Relaxed point defects in MnRe3Ir4 (Pmma)

Each is one defect in a periodic cell, named by the atoms that it adds and removes. Nearby atoms may have rearranged, and its site needn't be the most stable one. Unless it was free, the lattice is the bulk crystal's, which may come from another functional.

One Re vacancy (Ir64Mn16Re47, net moment 0.1 μB), relaxed in r2SCAN:
127
Lattice="0 2.7368 -18.9881 -8.7203 -8.2105 18.9881 -8.7203 8.2105 -18.9881" pbc="T T T"
Re -7.63 8.251 -29.272
Re -9.795 8.22 -27.706
Ir -12.005 6.84 -26.909
Ir -7.63 6.833 -26.903
Ir -9.817 6.84 -25.284
Ir -5.444 6.84 -25.284
Re -11.993 5.473 -24.464
Re -7.63 5.473 -24.468
Re -3.268 5.473 -24.464
Re -7.63 8.218 -24.484
Re -9.808 5.472 -22.883
Re -5.452 5.472 -22.883
Ir -11.988 4.104 -22.137
Ir -7.63 4.104 -22.14
Ir -3.272 4.104 -22.137
Ir -7.63 6.841 -22.141
Ir -14.17 4.103 -20.513
Ir -9.809 4.103 -20.512
Ir -5.451 4.103 -20.512
Ir -9.809 6.841 -20.513
Mn -11.99 5.472 -19.799
Mn -7.63 5.473 -19.801
Mn -14.171 2.738 -18.174
Mn -9.809 2.738 -18.171
Mn -5.452 2.738 -18.171
Mn -1.09 2.738 -18.174
Mn -9.81 5.476 -18.174
Mn -5.451 5.476 -18.174
Ir -11.99 4.107 -17.462
Ir -7.63 4.108 -17.462
Ir -3.271 4.107 -17.462
Ir -7.63 6.843 -17.462
Ir -14.17 4.106 -15.834
Ir -9.809 4.107 -15.835
Ir -5.451 4.107 -15.835
Ir -9.811 6.844 -15.834
Re -16.351 2.738 -15.1
Re -11.994 2.738 -15.096
Re -7.63 2.738 -15.092
Re -3.266 2.738 -15.096
Re -11.991 5.475 -15.098
Re -7.63 5.487 -15.073
Re -14.201 2.738 -13.487
Re -9.816 2.738 -13.511
Re -5.445 2.738 -13.511
Re -9.809 5.477 -13.503
Ir -16.351 1.363 -12.692
Ir -11.98 1.37 -12.7
Ir -7.63 1.371 -12.7
Ir -3.28 1.37 -12.7
Ir -11.981 4.106 -12.7
Ir -7.63 4.104 -12.699
Ir -14.157 1.369 -11.06
Ir -9.804 1.367 -11.077
Ir -5.457 1.367 -11.077
Ir -1.104 1.369 -11.06
Ir -9.804 4.107 -11.077
Ir -5.456 4.107 -11.077
Re -11.99 0 -10.297
Re -7.63 -0.04 -10.285
Re -3.27 0 -10.297
Re -12.001 2.737 -10.29
Re -7.63 2.738 -10.286
Re -3.259 2.737 -10.29
Re -14.181 2.736 -8.75
Re -14.186 0.01 -8.717
Re -9.794 -0.011 -8.718
Re -5.466 -0.011 -8.718
Re -9.81 2.736 -8.711
Re -5.451 2.736 -8.711
Ir -11.976 -1.371 -7.92
Ir -7.63 -1.367 -7.903
Ir -16.351 1.367 -7.902
Ir -12.005 1.37 -7.92
Ir -7.63 1.377 -7.915
Ir -3.256 1.37 -7.92
Ir -9.815 -1.373 -6.286
Ir -5.446 -1.373 -6.286
Ir -14.166 1.371 -6.286
Ir -9.816 1.369 -6.296
Ir -5.444 1.369 -6.296
Ir -1.094 1.371 -6.286
Re -7.63 -2.737 -5.479
Re -11.99 -0.001 -5.48
Re -7.63 -0.01 -5.496
Re -3.27 -0.001 -5.48
Re -9.81 -2.738 -3.886
Re -5.45 -2.738 -3.886
Re -14.172 0 -3.896
Re -9.808 -0.003 -3.895
Re -5.452 -0.003 -3.895
Re -1.088 0 -3.896
Ir -7.63 -4.108 -3.15
Ir -11.992 -1.369 -3.148
Ir -7.63 -1.369 -3.148
Ir -3.268 -1.369 -3.148
Ir -9.81 -4.107 -1.525
Ir -14.172 -1.37 -1.525
Ir -9.81 -1.369 -1.523
Ir -5.45 -1.369 -1.523
Mn -11.991 -2.738 -0.811
Mn -7.63 -2.739 -0.811
Mn -16.351 -0.002 -0.812
Mn -11.991 -0.001 -0.811
Mn -7.63 -0.001 -0.809
Mn -3.27 -0.001 -0.811
Mn -9.81 -2.736 0.815
Mn -5.45 -2.736 0.815
Ir -7.63 -4.104 1.527
Ir -11.99 -1.366 1.526
Ir -7.63 -1.368 1.527
Ir -3.271 -1.366 1.526
Ir -9.811 -4.105 3.154
Ir -14.169 -1.367 3.154
Ir -9.809 -1.368 3.153
Ir -5.452 -1.368 3.153
Re -11.99 -2.735 3.891
Re -7.63 -2.746 3.916
Re -9.78 -5.473 5.501
Re -14.172 -2.733 5.485
Re -9.808 -2.739 5.485
Re -5.452 -2.739 5.485
Ir -12 -4.105 6.288
Ir -7.63 -4.099 6.296
Ir -9.824 -4.105 7.928
Ir -5.436 -4.105 7.928
Re -9.8 -5.474 10.238

One Mn vacancy (Ir64Mn15Re48, net moment 3.4 μB), relaxed in r2SCAN:
127
Lattice="0 2.7368 -18.9881 -8.7203 -8.2105 18.9881 -8.7203 8.2105 -18.9881" pbc="T T T"
Re -7.63 8.211 -29.271
Re -9.81 8.21 -27.691
Ir -11.989 6.841 -26.893
Ir -7.63 6.842 -26.891
Ir -9.809 6.843 -25.271
Ir -5.451 6.843 -25.271
Re -11.991 5.472 -24.455
Re -7.63 5.472 -24.452
Re -3.27 5.472 -24.455
Re -7.63 8.216 -24.44
Re -9.814 5.472 -22.866
Re -5.447 5.472 -22.866
Ir -11.992 4.105 -22.129
Ir -7.63 4.103 -22.125
Ir -3.269 4.105 -22.129
Ir -7.63 6.841 -22.125
Ir -14.158 4.13 -20.495
Ir -9.805 4.098 -20.501
Ir -5.455 4.098 -20.501
Ir -9.805 6.845 -20.501
Mn -11.981 5.472 -19.792
Mn -7.63 5.472 -19.801
Mn -14.174 2.745 -18.177
Mn -9.807 2.732 -18.177
Mn -5.454 2.732 -18.177
Mn -1.086 2.745 -18.177
Mn -9.813 5.475 -18.175
Mn -5.447 5.475 -18.175
Ir -11.99 4.109 -17.474
Ir -7.63 4.108 -17.482
Ir -3.27 4.109 -17.474
Ir -7.63 6.844 -17.482
Ir -14.167 4.11 -15.847
Ir -9.811 4.106 -15.849
Ir -5.449 4.106 -15.849
Ir -9.811 6.844 -15.849
Re -16.351 2.747 -15.12
Re -11.99 2.739 -15.107
Re -7.63 2.73 -15.12
Re -3.27 2.739 -15.107
Re -11.99 5.476 -15.107
Re -7.63 5.476 -15.111
Re -14.172 2.738 -13.523
Re -9.809 2.737 -13.523
Re -5.452 2.737 -13.523
Re -9.809 5.475 -13.52
Ir -16.351 1.369 -12.702
Ir -11.991 1.37 -12.699
Ir -7.63 1.369 -12.7
Ir -3.269 1.37 -12.699
Ir -11.989 4.106 -12.699
Ir -7.63 4.106 -12.702
Ir -14.171 1.369 -11.081
Ir -9.811 1.369 -11.081
Ir -5.45 1.369 -11.081
Ir -1.089 1.369 -11.081
Ir -9.81 4.105 -11.081
Ir -5.451 4.105 -11.081
Re -11.99 0 -10.282
Re -7.63 0 -10.282
Re -3.27 0 -10.282
Re -11.99 2.737 -10.282
Re -7.63 2.737 -10.281
Re -3.27 2.737 -10.282
Re -14.171 0 -8.702
Re -9.809 -0.001 -8.702
Re -5.451 -0.001 -8.702
Re -14.17 2.736 -8.703
Re -9.81 2.736 -8.702
Re -5.451 2.736 -8.702
Ir -11.992 -1.369 -7.904
Ir -7.63 -1.369 -7.903
Ir -16.351 1.368 -7.903
Ir -11.989 1.369 -7.904
Ir -7.63 1.368 -7.903
Ir -3.271 1.369 -7.904
Ir -9.812 -1.369 -6.286
Ir -5.449 -1.369 -6.286
Ir -14.169 1.368 -6.286
Ir -9.809 1.366 -6.283
Ir -5.451 1.366 -6.283
Ir -1.091 1.368 -6.286
Re -7.63 -2.738 -5.47
Re -11.99 -0.001 -5.465
Re -7.63 -0.008 -5.451
Re -3.27 -0.001 -5.465
Re -9.799 -2.739 -3.875
Re -5.462 -2.739 -3.875
Re -14.171 -0.004 -3.872
Re -9.81 0 -3.872
Re -5.451 0 -3.872
Re -1.089 -0.004 -3.872
Ir -7.63 -4.099 -3.133
Ir -11.989 -1.372 -3.141
Ir -7.63 -1.378 -3.133
Ir -3.271 -1.372 -3.141
Ir -9.823 -4.08 -1.506
Ir -14.175 -1.365 -1.513
Ir -9.823 -1.398 -1.507
Ir -5.438 -1.398 -1.507
Mn -12 -2.738 -0.803
Mn -7.63 -0.058 -0.823
Mn -11.99 -0.001 -0.813
Mn -3.27 -0.001 -0.813
Mn -16.351 0.055 -0.822
Mn -9.769 -2.736 0.784
Mn -5.491 -2.736 0.784
Ir -7.63 -4.102 1.519
Ir -11.991 -1.367 1.515
Ir -7.63 -1.367 1.519
Ir -3.27 -1.367 1.515
Ir -9.814 -4.101 3.141
Ir -14.17 -1.366 3.139
Ir -9.814 -1.37 3.14
Ir -5.447 -1.37 3.14
Re -11.991 -2.735 3.881
Re -7.63 -2.735 3.884
Re -9.809 -5.472 5.465
Re -14.172 -2.736 5.468
Re -9.811 -2.736 5.47
Re -5.45 -2.736 5.47
Ir -11.991 -4.105 6.289
Ir -7.63 -4.104 6.288
Ir -9.811 -4.105 7.907
Ir -5.45 -4.105 7.907
Re -7.63 -5.473 8.706
Re -9.81 -5.474 10.285

One Ir vacancy (Ir63Mn16Re48), relaxed in r2SCAN:
127
Lattice="0 2.7368 -18.9881 -8.7203 -8.2105 18.9881 -8.7203 8.2105 -18.9881" pbc="T T T"
Re -7.63 8.21 -29.272
Re -9.811 8.211 -27.696
Ir -11.991 6.842 -26.897
Ir -7.63 6.842 -26.898
Ir -9.81 6.842 -25.28
Ir -5.45 6.842 -25.28
Re -11.991 5.473 -24.458
Re -7.63 5.473 -24.459
Re -3.27 5.473 -24.458
Re -7.63 8.211 -24.459
Re -9.811 5.471 -22.872
Re -5.449 5.471 -22.872
Ir -11.991 4.103 -22.132
Ir -7.63 4.103 -22.136
Ir -3.269 4.103 -22.132
Ir -7.63 6.839 -22.14
Ir -14.183 4.103 -20.491
Ir -9.811 4.103 -20.511
Ir -5.449 4.103 -20.511
Ir -9.802 6.844 -20.502
Mn -11.996 5.472 -19.8
Mn -7.63 5.471 -19.805
Mn -9.814 2.735 -18.18
Mn -5.446 2.735 -18.18
Mn -14.187 2.751 -18.169
Mn -1.074 2.751 -18.169
Mn -9.814 5.478 -18.18
Mn -5.447 5.478 -18.18
Ir -12.003 4.107 -17.471
Ir -7.63 4.107 -17.469
Ir -3.258 4.107 -17.471
Ir -7.63 6.854 -17.472
Ir -14.177 4.107 -15.869
Ir -9.808 4.107 -15.852
Ir -5.452 4.107 -15.852
Ir -9.796 6.851 -15.846
Re -11.985 2.736 -15.115
Re -7.63 2.741 -15.099
Re -3.275 2.736 -15.115
Re -16.351 2.754 -15.107
Re -11.986 5.479 -15.114
Re -7.63 5.473 -15.099
Re -14.169 2.741 -13.52
Re -9.814 2.738 -13.524
Re -5.447 2.738 -13.524
Re -9.814 5.474 -13.524
Ir -16.351 1.377 -12.716
Ir -11.99 1.37 -12.704
Ir -7.63 1.362 -12.716
Ir -3.27 1.37 -12.704
Ir -11.992 4.106 -12.702
Ir -7.63 4.106 -12.702
Ir -14.172 1.37 -11.09
Ir -9.808 1.368 -11.09
Ir -5.452 1.368 -11.09
Ir -1.088 1.37 -11.09
Ir -9.81 4.106 -11.085
Ir -5.451 4.106 -11.085
Re -11.992 0.001 -10.287
Re -7.63 -0.001 -10.287
Re -3.269 0.001 -10.287
Re -11.989 2.737 -10.286
Re -7.63 2.738 -10.284
Re -3.272 2.737 -10.286
Re -14.17 0.001 -8.708
Re -9.811 0.001 -8.708
Re -5.45 0.001 -8.708
Re -14.17 2.735 -8.708
Re -9.811 2.735 -8.707
Re -5.45 2.735 -8.707
Ir -11.99 -1.369 -7.909
Ir -7.63 -1.369 -7.91
Ir -16.351 1.368 -7.909
Ir -11.991 1.368 -7.908
Ir -7.63 1.368 -7.908
Ir -3.27 1.368 -7.908
Ir -9.81 -1.37 -6.292
Ir -5.45 -1.37 -6.292
Ir -14.17 1.368 -6.291
Ir -9.811 1.368 -6.291
Ir -5.45 1.368 -6.291
Ir -1.09 1.368 -6.291
Re -7.63 -2.74 -5.471
Re -11.991 -0.001 -5.47
Re -7.63 -0.001 -5.471
Re -3.27 -0.001 -5.47
Re -9.811 -2.739 -3.883
Re -5.45 -2.739 -3.883
Re -14.17 -0.001 -3.883
Re -9.811 -0.001 -3.884
Re -5.449 -0.001 -3.884
Re -1.09 -0.001 -3.883
Ir -7.63 -1.369 -3.153
Ir -7.63 -4.107 -3.138
Ir -11.99 -1.37 -3.142
Ir -3.27 -1.37 -3.142
Ir -9.798 -4.107 -1.503
Ir -14.179 -1.366 -1.514
Ir -9.802 -1.374 -1.514
Ir -5.458 -1.374 -1.514
Mn -11.985 -2.738 -0.812
Mn -7.63 -2.738 -0.8
Mn -16.351 -0.003 -0.8
Mn -11.995 -0.001 -0.812
Mn -7.63 -0.001 -0.817
Mn -3.265 -0.001 -0.812
Mn -9.794 -2.75 0.819
Mn -5.467 -2.75 0.819
Ir -11.991 -1.366 1.526
Ir -7.63 -1.377 1.515
Ir -3.27 -1.366 1.526
Ir -9.804 -4.103 3.119
Ir -14.185 -1.36 3.142
Ir -9.796 -1.373 3.142
Ir -5.464 -1.373 3.142
Re -11.995 -2.732 3.874
Re -7.63 -2.75 3.881
Re -9.812 -5.469 5.468
Re -14.167 -2.736 5.464
Re -9.812 -2.739 5.468
Re -5.449 -2.739 5.468
Ir -11.989 -4.104 6.286
Ir -7.63 -4.104 6.292
Ir -9.812 -4.105 7.907
Ir -5.448 -4.105 7.907
Re -7.63 -5.472 8.701
Re -9.811 -5.476 10.28
